Triclinic ZnIn3SbTe4 from first principles

This crystal was derived from ZnIn3AsTe4 (P1; itself a constructed crystal) by replacing As by Sb.

Structure relaxed by HSE06 in our DFT code. Relaxed separately: r2SCAN (our DFT code) and the machine-learned potential PET-OMat-S+D3(BJ).

Computing times, on virtual CPUs of a shared Intel Xeon server
Method | k-points | One run
HSE06 (our DFT code) | 3×2×2 | 4.4 min on 1 CPU
r2SCAN (our DFT code) | 5×4×4 | 3.2 min on 4 CPUs
r2SCAN+D3(BJ) (our DFT code) | 5×4×4 | 3.6 min on 2 CPUs
HSEsol (VASP) | 3×2×2 | not given
PET-OMat-S+D3(BJ) | n/a | under 1 s on 1 CPU
One run is the wall time to compute the 9-atom cell from scratch, at fixed geometry with those k-points, plus any analysis of its bands, orbitals and charges, which differs between methods. Semilocal runs correct the energies, forces and stresses of HSE06 (our DFT code) for a coarse k-mesh, and a single run's time leaves them out.

Spin-orbit coupling is left out of the properties listed below, though the crystal holds Sb and Te. The HSE06 k-mesh is coarse, which can put its gap about 0.05 eV off.

{"space_group": "P1 (No. 1)", "abc_angstrom": [6.308, 7.709, 7.733], "angles": [80.55, 65.94, 66.05], "sites": [["Zn", "1a", 0.025, 0.9849, 0.0024], ["Sb", "1a", 0.6785, 0.2744, 0.9069], ["In", "1a", 0.2006, 0.3902, 0.1962], ["In", "1a", 0.6012, 0.1915, 0.6027], ["In", "1a", 0.8037, 0.5965, 0.808], ["Te", "1a", 0.0751, 0.067, 0.3031], ["Te", "1a", 0.2647, 0.5187, 0.4908], ["Te", "1a", 0.4411, 0.8846, 0.6886], ["Te", "1a", 0.8307, 0.7139, 0.122]]}

Property | HSE06 | r2SCAN | PET-OMat-S+D3(BJ)
Band gap (eV) | 1.50 | 1.17 | n/a
Formation energy (eV/atom) | −0.442 | −0.444 | −0.253
Volume per atom (Å³) | 34.87 | 34.78 | 33.47
Bulk modulus (GPa) | n/a | n/a | 28
Harmonic-mean electron mass (m_e) | n/a | 0.110 | n/a
Harmonic-mean hole mass (m_e) | n/a | 0.24 | n/a

In HSE06 the gap is direct. Local-orbital LDA in the program CP2K disagrees on the band gap, giving 0.69 eV. PBEsol in our DFT code disagrees on the band gap, giving 0.70 eV.

At 0 K, HSE06 finds no imaginary vibration at the zone centre.